Relaxed structures: amorphous Ge23In17Se60

A learned potential made each cell by melting and quenching, and DFT then relaxed it at 0 K.

A cell of the glass, with its volume free (Ge22In16Se58), relaxed in r2SCAN+rVV10:
96
Lattice="14.0273 0 0 0 14.0273 0 0 0 14.0273" pbc="T T T"
Se 5.042 1.915 0.187
In 3.097 10.263 0.22
Se 8.734 0.723 0.272
Se 9.636 4.769 0.332
Se 2.41 4.578 0.395
Se 1.057 8.325 0.451
In 0.667 13.608 0.666
Ge 4.711 4.142 0.781
In 10.099 7.34 0.787
Se 5.143 12.481 1.107
Se 8.038 8.773 1.222
Se 13.927 1.905 1.483
Se 4.336 8.752 2.021
Se 1.7 11.719 1.993
Ge 9.322 13.038 2.123
In 5.671 0.856 2.542
In 13.857 9.5 2.468
In 1.918 3.164 2.712
Ge 6.019 10.61 2.721
Se 10.755 0.875 3.032
Se 7.597 2.806 2.951
Se 4.596 5.083 2.998
Se 11.712 7.627 2.957
Se 11.933 11.273 3.076
Se 3.439 1.363 3.903
Se 7.489 13.411 3.859
Se 0.669 4.96 4.06
Se 8.292 6.197 4.057
Ge 6.635 4.583 4.17
Se 1.388 8.774 4.381
Ge 10.993 9.447 4.354
Se 4.281 11.246 4.374
Se 10.935 4.026 4.58
Ge 8.891 1.402 4.726
In 12.207 13.525 4.803
Se 8.631 9.566 4.851
Ge 13.21 3.566 5.239
Se 14.015 1.37 5.395
Se 4.51 8.098 5.751
Ge 0.234 9.798 6.104
Ge 3.385 13.079 6.127
Ge 7.86 7.441 6.155
Ge 5.423 10.338 6.301
Se 0.365 12.173 6.26
In 4.118 2.31 6.382
Se 12.024 9.1 6.435
Se 6.178 4.122 6.489
Ge 7.872 11.292 6.681
Se 10.473 13.104 6.678
Se 5.738 0.19 6.78
Ge 10.748 4.827 6.809
Se 2.446 4.468 7.123
Se 13.067 4.739 7.382
In 4.541 6.191 7.41
Se 9.961 6.894 7.473
Se 2.401 0.914 7.809
Se 9.647 3.035 8.019
Se 1.339 8.858 7.98
Se 3.87 11.338 7.966
In 12.458 12.367 8.129
Se 8.096 9.844 8.686
Ge 4.375 13.745 8.872
Ge 2.802 4.203 9.47
Se 13.591 0.286 9.565
Ge 12.466 3.004 9.71
Se 7.512 6.081 9.65
Ge 7.728 1.059 9.779
Se 12.042 10.448 9.816
Ge 9.065 4.35 9.92
Ge 0.201 9.644 9.91
Se 3.805 6.343 9.985
Se 9.96 13.849 10.056
Se 4.379 2.662 10.326
In 8.343 11.702 10.381
Se 11.174 5.35 10.605
Se 0.731 3.979 10.662
Se 0.322 7.45 10.811
Se 1.687 11.215 11.014
In 5.841 4.694 11.056
Se 6.315 13.375 11.083
Ge 0.316 13.105 11.395
Se 8.155 2.854 11.539
Se 4.662 9.705 12.249
Se 12.079 2.209 12.322
Se 2.024 0.389 12.52
In 10.405 13.567 12.623
Se 9.103 11.147 12.84
Ge 11.361 4.437 12.863
Ge 13.398 7.612 12.947
Se 11.342 8.648 12.913
In 0.767 2.771 13.07
Se 12.792 12.442 13.158
In 7.126 12.768 13.499
Se 6.189 5.533 13.555
Se 13.275 5.4 13.898
In 5.871 8.193 13.988

A cell of the glass, with its volume free (Ge24In18Se62), relaxed in r2SCAN+rVV10:
104
Lattice="14.2169 0 0 0 14.2169 0 0 0 14.2169" pbc="T T T"
Se 4.35 6.879 0.4
Se 12.208 10.074 0.495
Se 6.501 3.601 0.6
Se 6.122 10.71 0.592
In 3.519 11.159 0.705
Ge 5.008 1.403 0.86
Se 2.87 2.822 0.915
Ge 11.317 2.144 1.271
Ge 9.601 14.116 1.38
Se 13.555 3.375 1.579
Se 8.428 7.106 1.777
In 6.131 8.378 1.776
In 0.844 1.176 2.027
Se 3.118 13.5 2.09
Se 2.029 9.783 2.439
In 13.918 10.928 2.388
Se 9.448 11.86 2.387
In 0.706 7.357 2.523
Ge 10.84 9.2 2.6
Se 12.301 6.965 2.764
Se 13.29 13.401 2.801
Se 10.301 3.925 2.944
Se 7.622 0.924 3.327
Se 2.123 5.303 3.296
Se 5.865 11.93 3.653
In 12.873 3.111 4.113
Ge 8.409 7.025 4.131
Se 4.918 8.409 4.107
Se 5.548 4.324 4.208
Ge 9.231 2.325 4.293
Ge 3.833 12.825 4.319
Se 12.334 10.301 4.443
Se 1.049 1.768 4.641
In 10.705 12.528 4.609
Ge 6.14 6.502 4.808
Se 11.15 1.081 5.034
Se 8.888 9.156 5.095
In 0.212 13.57 5.233
Ge 12.383 7.33 5.291
Se 0.729 8.168 5.272
Ge 1.332 5.911 5.407
Se 9.877 5.782 5.536
Se 2.133 11.82 5.548
Ge 6.591 10.431 5.563
Se 4.472 0.63 5.656
In 7.21 0.291 5.955
Se 13.36 4.94 5.965
Se 8.58 12.297 6.336
Se 8.283 2.749 6.476
Ge 5.909 3.878 6.62
Se 12.619 12.584 6.94
Se 2.817 5.333 7.141
Se 6.238 6.484 7.185
In 8.803 7.394 7.381
Se 5.01 10.786 7.704
Se 13.867 1.882 7.813
Ge 4.324 0.197 8.083
Ge 11.616 3.307 8.27
Se 1.53 9.695 8.484
Ge 12.47 0.097 8.617
Se 6.579 0.054 8.69
In 2.83 7.369 8.725
Se 12.316 7.765 8.652
Se 3.643 2.387 8.786
In 7.245 11.543 8.97
Se 2.592 13.164 9.045
Se 10.534 1.206 9.264
Se 9.543 5.473 9.291
Se 8.098 8.952 9.374
In 1.278 1.144 9.778
Ge 14.199 8.59 9.872
Se 9.768 12.137 9.863
In 3.906 10.717 10.168
Se 12.773 4.195 10.284
Ge 7.159 5.415 10.34
Ge 11.593 6.183 10.346
Se 4.637 8.072 10.487
Se 13.591 13.424 10.54
Se 7.579 2.842 10.7
Se 1.099 6.676 10.717
Ge 10.165 9.693 10.666
In 5.049 2.437 11.001
Se 6.044 11.85 11.363
Se 1.161 2.984 11.638
Se 13.453 10.017 11.594
Se 4.145 4.736 11.801
Ge 12.713 0.887 12.396
In 9.363 12.614 12.383
In 2.816 7.971 12.5
Ge 6.558 9.665 12.477
Se 4.293 0.502 12.64
Se 7.765 6.287 12.554
Se 11.264 6.93 12.619
Se 2.457 10.623 12.583
Se 8.993 10.057 12.978
Ge 2.219 1.623 13.182
In 8.306 2.427 13.201
Ge 13.075 8.367 13.266
Se 10.693 3.255 13.402
Ge 5.762 5.376 13.374
Se 11.485 13.326 13.714
Se 7.676 14.112 13.766
Se 0.662 14.155 13.775
Se 0.669 7.009 14.045

A cell of the glass, with its volume free (Ge22In16Se58), relaxed in r2SCAN+rVV10:
96
Lattice="13.9847 0 0 0 13.9847 0 0 0 13.9847" pbc="T T T"
Se 2.342 7.379 0.089
In 13.659 7.789 0.05
Se 13.828 0.888 0.39
Se 9.021 3.133 0.49
In 10.462 9.645 0.738
Se 13.027 5.375 0.975
Ge 1.299 13.165 1.078
Se 4.41 10.064 1.321
Se 3.501 13.928 1.48
In 1.744 5.116 1.585
Se 11.147 12.065 1.605
In 5.855 4.793 1.835
Se 0.472 9.504 2.188
Se 6.892 12.955 2.162
Se 10.356 7.823 2.526
Ge 4.69 12.11 2.473
Se 5.231 2.427 2.793
Ge 12.919 11.258 2.893
Se 3.891 6.081 3.018
Se 8.105 5.181 3.082
Se 1.439 2.996 3.169
Se 0.609 12.844 3.34
Se 6.882 9.007 3.484
Se 9.255 1.242 3.561
Se 11.541 4.335 3.985
Se 0.074 6.538 4.093
In 9.156 12.178 4.293
In 7.302 2.901 4.395
Ge 9.411 9.127 4.363
Ge 0.203 8.829 4.519
In 3.737 3.859 4.603
Ge 13.661 3.467 4.788
Se 4.248 11.741 4.78
Ge 10.721 2.379 4.97
In 6.828 6.604 4.95
Se 12.286 10.263 4.971
Se 12.78 1.304 5.43
Ge 5.92 10.101 5.379
Se 6.785 0.444 5.898
Se 9.2 7.178 6.083
Se 1.811 9.219 6.131
Se 5.973 4.381 6.153
Se 2.695 1.722 6.252
Ge 0.153 5.421 6.294
Se 2.609 5.414 6.665
Se 5.22 8.189 6.673
Se 7.514 11.044 6.877
Se 9.535 2.957 6.994
Se 10.43 13.102 7.23
Se 0.336 12.892 7.329
Ge 8.676 0.761 7.358
In 4.772 0.696 7.623
In 7.734 8.584 7.734
In 0.053 10.251 7.792
Se 11.94 8.78 7.865
Ge 2.604 3.388 7.976
Se 4 12.305 8.289
Ge 12.429 0.258 8.372
Ge 13.34 6.802 8.436
Ge 12.461 3.123 8.787
Se 11.264 5.558 8.995
Se 4.652 2.871 9.13
Ge 1.852 12.607 9.252
Se 7.703 0.523 9.481
Se 0.84 3.626 9.496
Se 7.87 7.404 10.104
Se 1.259 10.498 10.078
Se 9.507 10.488 10.081
Ge 5.282 10.415 10.329
Ge 10.551 7.614 10.372
Se 3.803 5.904 10.514
Se 12.228 12.827 10.523
In 9.604 13.035 10.477
Se 2.05 0.451 10.681
Se 8.146 3.468 10.982
Ge 7.578 9.64 11.182
Se 11.925 2.583 11.279
Se 0.055 6.616 11.377
In 13.714 0.62 11.825
In 4.869 3.891 11.868
Se 3.979 8.947 11.859
Se 5.061 12.357 12.054
Ge 2.171 5.881 12.188
In 12.381 4.847 12.466
Ge 7.881 1.888 12.792
Se 10.181 6.459 12.79
Se 12.13 9.397 12.773
Ge 8.464 4.835 12.921
Se 5.58 1.668 13.042
Se 9.05 13.759 13.021
Se 2.375 3.75 13.226
Ge 3.569 10.792 13.226
Se 1.272 11.498 13.339
Se 6.286 5.789 13.412
Se 7.962 9.568 13.665
In 7.085 12.032 13.751

A cell of the glass, with its volume free (Ge24In18Se62), relaxed in r2SCAN+rVV10:
104
Lattice="14.2771 0 0 0 14.2771 0 0 0 14.2771" pbc="T T T"
Se 2.544 11.174 0.035
Se 9.21 6.267 0.199
Se 2.561 1.028 0.84
Ge 6.121 10.616 0.814
Ge 4.392 6.903 0.882
Se 11.859 10.028 0.924
In 9.904 11.891 0.877
Se 9.891 2.4 1.027
Ge 4.939 0.365 1.101
Ge 8.214 0.649 1.528
In 12.152 1.028 1.504
Se 6.216 2.316 1.514
Se 6.423 8.026 1.468
Ge 13.523 11.945 1.602
Se 14.112 2.404 2.397
Se 11.772 5.629 2.436
Ge 0.607 6.265 2.481
Se 7.926 11.175 2.587
Se 3.276 6.048 2.814
Se 11.518 13.054 2.755
In 9.931 3.938 3.182
Se 4.808 13.385 3.169
Se 0.411 8.729 3.264
Se 7.488 4.826 3.52
Ge 12.97 3.999 3.731
Se 4.658 9.99 3.794
Ge 7.094 13.034 3.859
Se 8.642 0.502 3.959
In 5.58 3.009 4.148
Se 3.022 2.588 4.327
In 2.84 8.308 4.271
Se 1.74 12.579 4.261
Se 10.967 10.13 4.567
Se 0.421 5.218 4.791
Se 8.103 8.027 4.754
Se 11.357 2.922 5.089
Ge 13.818 12.774 5.477
Ge 7.28 5.924 5.673
In 13.907 8.232 5.771
In 6.159 9.726 5.856
Se 5.014 5.324 5.95
Ge 10.119 8.518 6.048
Se 7.174 12.19 6.132
Ge 3.723 1.352 6.203
Se 6.103 1.489 6.208
Se 11.67 6.716 6.236
In 9.794 11.653 6.344
Ge 2.506 13.476 6.299
Se 2.088 7.673 6.694
Se 11.259 13.69 6.767
Se 13.867 10.644 6.968
Se 0.495 14.099 7.355
Se 8.413 5.466 7.623
Se 3.829 11.946 7.552
In 2.036 10.119 7.811
Se 5.376 8.456 7.884
Se 9.579 9.614 8.047
Se 9.172 2.18 8.15
Se 3.012 2.6 8.23
In 5.349 4.065 8.307
Ge 10.251 0.111 8.766
In 11.828 6.266 8.963
Se 12.731 3.855 9.087
Ge 7.238 7.488 9.113
Se 13.544 8.18 9.26
Ge 7.076 2.27 9.415
Se 6.066 0.049 9.471
Ge 12.367 10.433 9.863
Se 9.079 12.643 9.887
In 3.655 0.918 10.215
Se 1.671 5.667 10.173
Se 2.759 9.093 10.151
Se 5.692 5.776 10.291
Se 11.93 0.654 10.355
In 10.577 3.076 10.589
Se 9.792 5.871 10.656
Se 2.218 13.107 10.877
Se 5.968 11.163 11.13
Ge 0.82 7.941 11.28
In 14.153 4.242 11.447
Se 10.548 9.49 11.422
Ge 11.187 12.691 11.468
Se 8.1 2.377 11.646
Ge 7.503 9.281 11.612
Se 0.725 1.756 11.667
In 7.496 13.943 11.808
Se 13.983 10.589 11.906
In 3.488 10.936 11.901
In 3.574 5.689 12.044
Se 4.448 2.592 12.076
Ge 10.845 5.871 12.832
Se 11.925 3.723 12.937
Ge 12.299 9.35 12.957
Se 12.936 7.018 13.088
Ge 2.364 2.539 13.168
Se 9.811 13.741 13.299
Se 3.223 7.983 13.435
In 1.57 13.374 13.448
Ge 7.122 7.171 13.483
Se 5.595 13.278 13.559
Se 1.668 4.644 13.846
Se 8.24 10.103 13.828
Se 13.255 13.588 13.935
Se 5.539 5.177 13.983

A cell of the glass, with its volume free (Ge22In16Se58), relaxed in r2SCAN+rVV10:
96
Lattice="14.0267 0 0 0 14.0267 0 0 0 14.0267" pbc="T T T"
Ge 4.586 0.633 0.5
Se 5.143 12.358 0.48
Se 7.147 5.842 0.63
Se 13.968 13.369 0.978
Se 10.047 1 1.058
In 2.778 6.467 1.057
Se 11.533 7.163 1.102
In 2.075 3.083 1.19
Ge 12.233 11.771 1.252
In 9.539 5.42 1.49
In 5.837 3.778 1.724
Se 4.346 8.417 1.709
Ge 9.702 12.48 1.794
In 13.047 5.373 2.288
Se 3.588 1.425 2.538
Ge 6.36 7.305 2.797
Se 13.442 10.338 2.828
Se 11.121 3.629 2.914
Se 1.501 5.049 2.963
Se 9.114 9.883 3.029
Se 3.051 11.026 3.342
Se 6.913 13.292 3.445
Se 7.564 2.582 3.482
In 11.454 8.651 3.469
Se 4.954 5.402 3.805
Se 8.937 6.52 4.102
Ge 3.389 8.567 4.121
Se 10.587 13.174 4.139
Se 0.916 13.825 4.487
In 5.604 11.407 4.568
Ge 5.846 1.126 4.747
Ge 10.74 5.131 4.742
Se 12.622 6.575 4.836
In 7.211 4.646 4.974
Ge 9.584 11.123 4.995
In 12.91 11.965 5.06
Se 5.628 8.896 5.151
Ge 2.411 12.071 5.353
Se 0.015 3.225 5.868
Se 11.382 9.968 6.014
Se 10.01 3.595 6.379
Ge 0.342 1.054 6.514
Se 4.341 12.611 6.551
Se 0.959 10.675 6.686
Se 7.974 11.278 6.705
Se 7.117 1.732 7.097
Se 6.932 5.677 7.348
Se 12.535 13.77 7.338
Se 3.302 3.75 7.758
Se 0.401 6.415 7.813
Se 10.373 7.171 7.835
Ge 12.906 4.361 7.92
Se 2.219 0.505 7.959
Ge 9.204 5.175 7.988
Ge 9.653 12.524 8.121
Se 3.847 7.62 8.313
In 0.534 12.492 8.543
Ge 6.041 14.004 8.498
Ge 2.417 5.776 8.653
In 5.837 3.599 8.758
Se 6.775 9.209 9.296
Se 10.841 10.664 9.528
Se 13.751 2.68 9.615
Ge 2.595 2.252 9.798
In 9.301 8.514 9.804
Se 9.315 3.822 9.912
Se 8.109 13.31 9.918
Ge 5.302 7.417 10.19
Se 5.19 1.512 10.251
Se 0.662 9.034 10.374
Se 4.249 11.882 10.604
Se 6.019 5.308 10.819
Se 2.281 5.379 11.071
Se 12.203 6.36 11.091
In 6.754 11.301 11.05
Se 0.338 12.832 11.064
In 13.79 4.414 11.493
Ge 10.105 5.41 11.55
Se 11.222 0.358 11.565
Ge 2.038 7.69 11.803
In 10.441 11.86 11.839
Se 8.922 7.379 12.089
Ge 0.361 10.705 12.052
Se 4.29 8.352 12.164
Ge 9.098 1.465 12.771
Ge 3.497 12.32 12.788
Se 2.779 0.582 12.934
Se 8.345 10.953 13.057
Se 12.269 10.321 13.204
Se 10.264 3.812 13.311
Se 0.758 7.396 13.74
Se 2.037 10.68 13.709
In 12.373 0.976 13.859
Se 6.399 1.936 13.904
Se 3.871 4.435 13.891
Se 13.73 3.326 13.988

A cell of the glass, with its volume free (Ge24In18Se62), relaxed in r2SCAN+rVV10:
104
Lattice="14.3353 0 0 0 14.3353 0 0 0 14.3353" pbc="T T T"
Ge 10.67 13.522 0.055
Se 9.913 11.001 0.291
Se 7.516 14.26 0.462
Ge 4.84 9.493 0.941
Se 2.425 10.522 1.011
Se 11.459 7.436 1.12
Se 0.971 6.675 1.195
Se 7.668 7.425 1.476
Se 12.609 13.124 1.626
Ge 12.041 10.623 1.734
In 8.01 12.005 1.773
Se 4.478 13.855 1.899
Se 10.55 1.901 2.034
Ge 8.4 0.972 2.357
Se 0.197 3.372 2.525
Ge 13.273 6.762 2.521
Se 4.368 7.645 2.583
Ge 9.648 7.33 2.679
Se 5.97 10.81 2.828
In 2.012 8.726 2.964
Se 6.893 2.605 3.156
Se 3.441 3.028 3.196
Ge 4.965 1.266 3.379
Se 9.28 5.088 3.622
Se 0.928 14.13 3.622
Ge 12.818 4.607 3.683
In 11.333 13.849 3.831
In 6.839 8.41 3.859
In 3.239 12.802 3.914
Se 8.691 13.498 3.967
Ge 1.441 2.12 4.051
Se 13.82 8.508 4.125
Ge 10.829 3.162 4.226
Se 9.502 8.903 4.398
Se 2.223 10.642 4.844
Se 12.47 11.818 5.165
Se 4.767 0.05 5.525
Se 12.436 1.196 5.536
Se 2.597 6.716 5.452
Se 6.683 6.137 5.616
Ge 13.875 13.625 5.695
Se 13.367 5.113 5.952
Ge 9.164 5.586 6.124
Ge 0.203 7.221 6.189
Se 8.674 3.145 6.345
Se 5.977 9.61 6.294
Se 1.323 2.438 6.422
In 3.439 8.999 6.606
Se 4.965 3.417 6.859
Ge 3.486 1.565 6.956
Ge 0.182 10.862 7.369
Se 1.084 13.188 7.377
Ge 6.407 7.566 7.478
In 3.181 5.219 7.618
Se 11.589 8.06 7.94
Se 9.482 11.346 7.971
Se 7.433 0.158 8.467
In 9.31 2.422 8.707
Se 2.148 9.789 8.674
Ge 0.159 7.993 8.836
Se 4.601 7.101 8.896
Se 8.283 7.763 8.894
Se 3.537 0.48 9.047
Se 0.964 5.594 8.962
Ge 11.364 10.161 9.027
Se 11.105 0.597 9.151
Ge 9.372 13.379 9.28
Ge 5.491 2.174 9.413
Se 5.54 11.04 9.51
Se 13.243 11.416 9.461
Se 7.552 4.107 9.881
Se 11.409 4.347 9.894
Se 3.748 3.873 10.285
In 8.023 10.164 10.262
In 11.282 7.108 10.448
Se 0.242 2.204 10.503
In 6.281 13.31 10.744
Ge 7.241 6.739 11.185
Se 10.553 9.631 11.188
Se 1.784 12.059 11.199
In 14.267 4.714 11.451
Se 8.741 12.633 11.472
Ge 2.454 2.253 11.596
Se 13.606 7.2 11.728
In 4.715 10.093 11.872
Se 5.713 1.363 11.963
Se 2.968 8.01 12.026
Ge 7.15 3.271 12.061
Ge 10.563 4.169 12.115
Se 12.073 13.583 12.222
In 3.925 5.487 12.447
Se 9.588 6.341 12.469
Se 7.065 8.985 12.491
In 2.916 13.982 12.51
In 13.454 1.393 12.783
Se 9.195 2.391 12.865
In 14.28 12.348 12.978
Se 5.048 12.455 13.113
Se 1.892 4.018 13.313
Se 12.508 3.805 13.524
Se 6.241 4.919 13.554
Se 13.218 10.104 13.738
In 1.107 8.706 13.858
Se 0.98 0.177 14.29
